Crystal record: K3RbPd2O4 (Cm)

K3RbPd2O4 was built from Rb2PdO2 (Immm; itself a constructed crystal) by replacing 75% of the Rb by K in an ordered pattern.

We optimised the atoms and lattice with plane-wave r2SCAN in our DFT code, keeping the symmetry. We then ran the hybrid HSE06 (VASP) on the result. For comparison we relaxed it with PBEsol (our DFT code).

Computing times, on virtual CPUs of a shared AMD EPYC server
Method | k-points | One run
r2SCAN (our DFT code) | 5×5×4 | 77 s on 1 CPU
PBEsol (our DFT code) | 5×5×4 | 31 s on 1 CPU
r2SCAN+D3(BJ) (our DFT code) | 5×5×4 | 2.1 min on 1 CPU
HSE06 (VASP) | 3×3×2 | not given
HSE06+BSE (VASP) | 5×5×4 | not given
One run is the wall time to compute the 10-atom cell from scratch, at fixed geometry with those k-points, plus any analysis of its bands, orbitals and charges, which differs between methods. The time of a method with +BSE in its name includes its semilocal bands and screening, but not the run whose gap it borrows.

Property | r2SCAN | HSE06 | PBEsol
Band gap (eV) | 1.75 | 3.24 | 1.39
Formation energy (eV/atom) | −1.167 | n/a | −1.057
Volume per atom (Å³) | 16.59 | n/a | 16.31
Mean static permittivity | 9.0 | n/a | 9.7
Bulk modulus (GPa) | n/a | n/a | 60
Mean electronic permittivity | 4.08 | n/a | 4.41

In r2SCAN the gap is indirect; the valence edge is mainly O p and Pd d; the conduction edge is mainly Pd d and O p. Excitons were added by the Bethe-Salpeter equation (HSE06+BSE, in VASP), on r2SCAN bands moved rigidly to the gap of HSE06. A supercell's folded zone can make an indirect gap and its exciton count as direct. In tests, such excitons' binding energies lay 10 to 90% above those of published calculations. The ions are held still. In a polar crystal their screening weakens the real binding, at times severalfold if it is well under 1 eV. In HSE06+BSE, the lowest direct exciton's binding energy is 2.02 eV. The binding energy counts from the smallest direct gap, and that exciton is dark or weak.

At 0 K, r2SCAN finds no imaginary vibration at the zone centre, though the machine-learned potential SevenNet-l3i5+D3(BJ) finds it unstable against strain. Its r2SCAN energy of mixing from Rb2PdO2 and K2PdO2 in the Immm structure is +5 meV/atom.

The crystal is monoclinic, Cm (No. 8), with a = 9.216 Å, b = 6.088 Å, c = 6.294 Å, β = 110.0°. Its sites are O 4b (0.493, 0.281, 0.496), 4b (0.004, 0.219, 0.003); K 2a (0.325, 0, 0.163), 2a (0.326, 0, 0.663), 2a (0.674, 0, 0.336); Rb 2a (0.681, 0, 0.839); Pd 2a (0.000, 0, 0.251), 2a (0.001, 0, 0.750).